Relaxed structures from a DFT study of Fe on Si's site in Si3N4 (P63/m)

They can include metastable forms, forms that only their symmetry keeps from distorting, and reference structures, such as a clean host or a free molecule. Many lattices were held, and may come from another functional. Learned potentials proposed many of the starting structures, and made any amorphous part.

A supercell with the defect (1 Fe, 96 N and 71 Si atoms, charge +1, net moment 5 μB), relaxed in HSE06:
168
Lattice="0 -13.173 0 11.4082 -6.5865 0 -3.8027 6.5865 11.6245" pbc="T T T"
N 8.642 -15.362 0.723
Si 5.496 -14.664 0.724
Si 10.035 -14.33 0.722
Fe 2.35 -14.234 0.727
N 5.203 -12.966 0.725
N 1.377 -11.198 0.728
N 8.985 -11.201 0.723
Si -0.213 -10.497 0.728
Si 7.395 -10.501 0.724
N 0.004 -8.782 0.729
N 7.613 -8.789 0.726
N 4.825 -8.749 0.732
Si 1.592 -8.11 0.731
Si 9.198 -8.109 0.726
Si 6.238 -7.746 0.732
N 1.401 -6.381 0.729
N 9.032 -6.385 0.728
N 5.205 -4.694 0.73
Si 3.63 -4.025 0.729
N 0.966 -2.281 0.727
N 3.925 -2.288 0.726
N 10.396 -17.583 2.186
Si 7.847 -15.864 2.179
N 6.272 -15.128 2.183
N 9.995 -13.379 2.172
Si 5.177 -12.007 2.181
Si 9.806 -11.661 2.178
Si 2.203 -11.596 2.209
N 3.806 -10.96 2.178
N 6.589 -11.002 2.176
Si 4.019 -9.245 2.184
N 2.428 -8.553 2.183
N 10.028 -8.549 2.191
N 6.221 -6.809 2.191
Si 1.378 -5.444 2.185
Si 9.002 -5.44 2.184
Si 6.041 -5.092 2.19
N -0.002 -4.399 2.194
N 2.793 -4.433 2.176
N 7.62 -4.4 2.18
Si 0.177 -2.689 2.227
N 2.367 -13.303 2.309
N 3.805 -2.194 3.542
N 8.635 -15.356 3.631
Si 5.409 -14.681 3.621
Si 10.026 -14.322 3.627
N 5.205 -12.964 3.628
N 8.98 -11.204 3.627
Si -0.22 -10.481 3.646
Si 7.394 -10.502 3.632
N -0.004 -8.769 3.638
N 4.821 -8.757 3.639
N 7.608 -8.789 3.641
Si 1.592 -8.109 3.64
Si 9.191 -8.103 3.648
Si 6.23 -7.749 3.644
N 1.412 -6.382 3.636
N 9.022 -6.38 3.641
N 5.187 -4.62 3.627
Si 3.603 -3.926 3.625
N 1.373 -11.149 3.661
N 1.018 -2.184 3.652
Si 2.408 -1.147 3.672
Si 5.18 -12.015 5.086
Si 2.208 -11.647 5.098
N 3.801 -10.977 5.088
N 6.585 -10.999 5.082
Si 4.011 -9.26 5.089
N 2.427 -8.553 5.092
N -1.411 -6.789 5.073
N 6.199 -6.793 5.09
Si 1.383 -5.43 5.085
Si 8.988 -5.429 5.092
Si -1.594 -5.065 5.081
Si 6.017 -5.07 5.088
N 0 -4.391 5.085
N 2.788 -4.405 5.076
N 7.604 -4.392 5.084
Si 0.207 -2.676 5.107
Si 7.815 -2.679 5.076
N -1.375 -1.969 5.096
N 6.226 -1.971 5.073
N 2.39 -0.205 5.119
N -1.023 2.184 5.098
N 8.621 -15.348 6.524
N 5.212 -12.967 6.535
N 8.978 -11.199 6.529
Si -0.21 -10.497 6.549
Si 7.392 -10.496 6.534
N 4.818 -8.76 6.54
N 7.604 -8.78 6.542
Si 1.592 -8.102 6.543
Si 9.196 -8.104 6.547
Si -1.385 -7.74 6.518
Si 6.223 -7.741 6.541
N 1.413 -6.377 6.537
N 9.02 -6.377 6.545
N 5.178 -4.615 6.536
Si 3.593 -3.913 6.534
N 3.802 -2.196 6.511
Si 5.393 -1.517 6.528
N 1.372 -11.203 6.553
N -0.001 -8.779 6.564
N 1.02 -2.18 6.553
Si 2.419 -1.156 6.558
Si 5.184 -12.017 7.988
N 3.802 -10.978 7.993
N 6.582 -10.993 7.986
Si 4.015 -9.264 7.99
N 2.424 -8.556 7.998
N -1.414 -6.791 7.959
N 6.193 -6.788 7.99
Si 1.379 -5.428 7.988
Si -1.596 -5.06 7.982
Si 6.013 -5.066 7.988
N -0.002 -4.391 7.994
N 2.784 -4.412 7.987
N 7.605 -4.391 7.991
Si 0.208 -2.675 8.003
Si 7.812 -2.676 7.971
N -1.373 -1.965 7.997
N 6.227 -1.972 7.979
N 2.398 -0.207 8.005
Si -2.42 1.157 7.996
Si 2.214 1.517 7.998
N -1.016 2.185 8.007
Si 7.385 -10.481 9.434
N 4.833 -8.769 9.437
N 7.602 -8.769 9.448
Si -1.395 -7.733 9.406
Si 6.224 -7.735 9.439
N 1.404 -6.376 9.445
N -2.429 -4.562 9.419
N 5.178 -4.618 9.442
Si 3.592 -3.917 9.44
N 3.805 -2.203 9.431
Si -2.212 -1.522 9.447
Si 5.389 -1.517 9.429
Si 2.427 -1.164 9.447
N -2.392 0.205 9.446
N 5.218 0.205 9.439
N -2.786 4.404 9.426
N 0.003 -8.78 9.536
Si 1.608 -8.094 9.451
N 1.02 -2.173 9.451
N 1.384 1.966 9.458
Si -0.2 2.661 9.458
N -1.437 -6.717 10.769
Si 5.2 -12.026 10.896
N 3.817 -10.987 10.897
N 6.594 -10.996 10.894
Si 4.045 -9.277 10.89
N 2.47 -8.541 10.889
N 6.192 -6.793 10.897
Si 1.374 -5.421 10.893
Si 6.003 -5.074 10.893
Si -1.6 -5.008 10.871
N 0.004 -4.374 10.903
N 2.787 -4.416 10.896
N 7.603 -4.399 10.883
Si 0.216 -2.66 10.904
Si 7.782 -2.69 10.851
N -1.374 -1.966 10.903
N 6.224 -1.963 10.886
N 2.419 -0.222 10.898
Si -2.425 1.143 10.896
Si 2.238 1.494 10.894
N -1.01 2.154 10.906

A supercell with the defect (1 Fe, 96 N and 71 Si atoms, charge +1, net moment 3 μB), relaxed in HSE06:
168
Lattice="0 -13.173 0 11.4082 -6.5865 0 -3.8027 6.5865 11.6245" pbc="T T T"
N 8.636 -15.357 0.723
Si 5.491 -14.666 0.724
Fe 2.41 -14.262 0.726
Si 10.032 -14.328 0.722
N 5.199 -12.969 0.725
N 1.375 -11.197 0.728
N 8.986 -11.2 0.723
Si -0.215 -10.496 0.727
Si 7.395 -10.501 0.725
N 0.001 -8.781 0.729
N 4.825 -8.751 0.731
N 7.614 -8.789 0.726
Si 1.591 -8.111 0.73
Si 9.2 -8.109 0.726
Si 6.238 -7.747 0.731
N 1.402 -6.381 0.728
N 9.03 -6.385 0.727
N 5.202 -4.688 0.729
Si 3.624 -4.031 0.728
N 0.98 -2.286 0.727
N 3.904 -2.282 0.726
N 10.394 -17.582 2.185
Si 7.842 -15.864 2.179
N 6.262 -15.134 2.183
N 9.995 -13.378 2.172
Si 5.177 -12.009 2.182
Si 9.807 -11.659 2.178
Si 2.201 -11.601 2.206
N 3.805 -10.962 2.177
N 6.589 -11.004 2.176
Si 4.019 -9.247 2.184
N 2.428 -8.553 2.182
N 10.032 -8.547 2.189
N 6.218 -6.808 2.19
Si 1.376 -5.445 2.185
Si 9 -5.44 2.184
Si 6.039 -5.091 2.19
N -0.001 -4.398 2.194
N 2.794 -4.435 2.178
N 7.618 -4.4 2.179
Si 0.183 -2.687 2.223
N 2.364 -13.31 2.299
N 8.632 -15.353 3.63
Si 5.407 -14.682 3.625
Si 10.026 -14.322 3.627
N 5.208 -12.964 3.629
N 8.98 -11.204 3.628
Si -0.221 -10.483 3.645
Si 7.394 -10.502 3.632
N -0.005 -8.77 3.637
N 4.822 -8.758 3.638
N 7.609 -8.789 3.639
Si 1.591 -8.11 3.639
Si 9.194 -8.104 3.646
Si 6.231 -7.749 3.643
N 1.41 -6.382 3.636
N 9.021 -6.381 3.639
N 5.187 -4.621 3.628
Si 3.603 -3.925 3.628
N 3.806 -2.195 3.556
N 1.372 -11.154 3.659
N 1.02 -2.185 3.651
Si 2.41 -1.149 3.669
Si 5.181 -12.016 5.086
Si 2.208 -11.647 5.096
N 3.801 -10.977 5.086
N 6.586 -11 5.082
Si 4.012 -9.26 5.088
N 2.427 -8.553 5.09
N -1.411 -6.789 5.074
N 6.2 -6.794 5.089
Si 1.383 -5.43 5.086
Si 8.987 -5.431 5.091
Si -1.594 -5.065 5.082
Si 6.017 -5.071 5.088
N 0 -4.391 5.084
N 2.789 -4.407 5.077
N 7.605 -4.392 5.083
Si 0.208 -2.675 5.105
Si 7.816 -2.678 5.077
N -1.374 -1.969 5.094
N 6.228 -1.97 5.076
N 2.392 -0.205 5.115
N -1.023 2.183 5.096
N 8.622 -15.348 6.526
N 5.212 -12.968 6.536
N 8.979 -11.201 6.53
Si -0.21 -10.498 6.547
Si 7.393 -10.496 6.535
N 4.819 -8.76 6.539
N 7.605 -8.781 6.542
Si 1.593 -8.103 6.541
Si 9.196 -8.105 6.546
Si -1.383 -7.741 6.519
Si 6.224 -7.742 6.541
N 1.413 -6.378 6.537
N 9.02 -6.378 6.544
N 5.178 -4.616 6.536
Si 3.594 -3.913 6.536
N 3.803 -2.197 6.517
Si 5.394 -1.518 6.531
N 1.373 -11.205 6.551
N 0 -8.78 6.559
N 1.02 -2.179 6.551
Si 2.421 -1.156 6.557
Si 5.184 -12.018 7.988
N 3.802 -10.979 7.993
N 6.582 -10.994 7.986
Si 4.015 -9.264 7.99
N 2.425 -8.556 7.996
N -1.411 -6.791 7.962
N 6.193 -6.789 7.99
Si 1.379 -5.429 7.988
Si -1.595 -5.06 7.983
Si 6.013 -5.067 7.988
N -0.001 -4.391 7.994
N 2.785 -4.413 7.988
N 7.606 -4.391 7.992
Si 0.208 -2.675 8.001
Si 7.813 -2.676 7.973
N -1.373 -1.965 7.996
N 6.229 -1.972 7.982
N 2.399 -0.208 8.004
Si -2.42 1.156 7.995
Si 2.214 1.516 7.996
N -1.016 2.182 8.005
Si 7.384 -10.483 9.435
N 4.829 -8.766 9.439
N 7.6 -8.77 9.447
Si 1.605 -8.096 9.447
Si -1.393 -7.735 9.408
Si 6.223 -7.735 9.44
N 1.406 -6.377 9.445
N -2.43 -4.567 9.421
N 5.178 -4.618 9.442
Si 3.592 -3.917 9.441
N 1.02 -2.173 9.45
N 3.806 -2.203 9.435
Si -2.213 -1.523 9.446
Si 5.391 -1.518 9.432
Si 2.428 -1.164 9.447
N -2.393 0.204 9.445
N 5.218 0.205 9.44
N -2.783 4.403 9.427
N 0.004 -8.781 9.521
N 1.384 1.965 9.456
Si -0.199 2.661 9.454
N -1.438 -6.722 10.779
Si 5.198 -12.026 10.896
N 3.815 -10.986 10.898
N 6.591 -10.995 10.895
Si 4.04 -9.277 10.89
N 2.46 -8.547 10.89
N 6.192 -6.791 10.897
Si 1.373 -5.422 10.893
Si 6.004 -5.073 10.893
Si -1.602 -5.013 10.874
N 0.002 -4.376 10.903
N 2.786 -4.418 10.897
N 7.604 -4.398 10.882
Si 0.215 -2.661 10.903
Si 7.789 -2.687 10.855
N -1.375 -1.966 10.902
N 6.229 -1.961 10.888
N 2.416 -0.222 10.898
Si -2.427 1.142 10.895
Si 2.236 1.495 10.893
N -1.009 2.152 10.903
